Relaxed structures from a DFT study of Ti(OiPr)4 adsorbed on bare C54-TiSi2(001)

They can include metastable forms and reference structures, such as a clean host or a free molecule. Learned potentials proposed many of the starting structures, and made any amorphous part.

A slab (64 Si and 32 Ti atoms), relaxed in optB88-vdW with the first 48 atoms held:
96
Lattice="12.6778 0 0 -1.7814 12.6219 0 0 0 30.312" pbc="T T F"
Si 5.014 0.257 5.052
Ti 2.265 0.789 5.052
Si 12.195 1.321 5.052
Si 9.545 1.835 5.052
Ti 6.797 2.366 5.052
Si 4.05 2.899 5.052
Si 1.398 3.412 5.052
Ti 11.329 3.945 5.052
Si 8.581 4.476 5.052
Si 5.93 4.99 5.052
Ti 3.183 5.522 5.052
Si 0.434 6.054 5.052
Si 10.462 6.568 5.052
Ti 7.714 7.1 5.052
Si 4.966 7.632 5.052
Si 2.316 8.146 5.052
Ti -0.433 8.677 5.052
Si 9.498 9.21 5.052
Si 6.847 9.723 5.052
Ti 4.099 10.256 5.052
Si 1.351 10.787 5.052
Si -1.299 11.3 5.052
Ti 8.631 11.833 5.052
Si 5.883 12.365 5.052
Ti 0 0 7.201
Si 9.93 0.532 7.201
Si 7.279 1.046 7.201
Ti 4.532 1.578 7.201
Si 1.783 2.11 7.201
Si 11.811 2.623 7.201
Ti 9.063 3.156 7.201
Si 6.315 3.688 7.201
Si 3.665 4.201 7.201
Ti 0.916 4.733 7.201
Si 10.847 5.265 7.201
Si 8.196 5.779 7.201
Ti 5.448 6.311 7.201
Si 2.701 6.843 7.201
Si 0.049 7.357 7.201
Ti 9.98 7.889 7.201
Si 7.231 8.421 7.201
Si 4.581 8.934 7.201
Ti 1.834 9.466 7.201
Si -0.914 9.999 7.201
Si 9.113 10.512 7.201
Ti 6.364 11.045 7.201
Si 3.617 11.576 7.201
Si 0.966 12.089 7.201
Si 8.11 2.148 9.347
Si 5.461 2.594 9.342
Ti 2.705 3.16 9.344
Si 9.988 4.186 9.342
Si 4.523 5.281 9.342
Ti -0.872 6.307 9.345
Si 9.05 6.873 9.342
Si 6.401 7.319 9.347
Si 2.645 10.57 9.317
Si 10.085 11.519 9.317
Si 3.56 0.586 9.352
Si 0.891 1.046 9.399
Ti 10.864 1.578 9.411
Si -0.021 3.71 9.373
Ti 7.255 4.733 9.357
Si 1.854 5.757 9.373
Ti 3.648 7.889 9.41
Si 0.942 8.421 9.398
Si 10.951 8.881 9.353
Si 5.567 9.963 9.364
Ti 0.026 11.044 9.443
Si 7.163 12.126 9.364
Ti 8.186 9.481 9.462
Ti 4.544 12.607 9.462
Si 3.974 10.046 11.221
Si 8.757 12.044 11.222
Ti 4.983 3.941 11.432
Ti 9.529 5.527 11.431
Ti 8.513 0.897 11.483
Si 5.611 1.462 11.546
Si 3.114 1.785 11.493
Ti 0.51 2.459 11.51
Si 10.423 3.052 11.473
Si 7.804 3.411 11.487
Si 2.268 4.459 11.505
Si -0.434 5.008 11.506
Si 6.708 6.056 11.487
Si 4.089 6.417 11.472
Ti 1.324 7.008 11.51
Si 11.398 7.683 11.493
Si 8.9 8.005 11.547
Ti 5.998 8.57 11.483
Si 0.843 9.598 11.522
Ti 10.536 10.185 11.485
Ti 2.194 11.904 11.484
Si -0.791 12.49 11.522
Si 7.965 10.022 12.274
Si 4.765 12.067 12.274
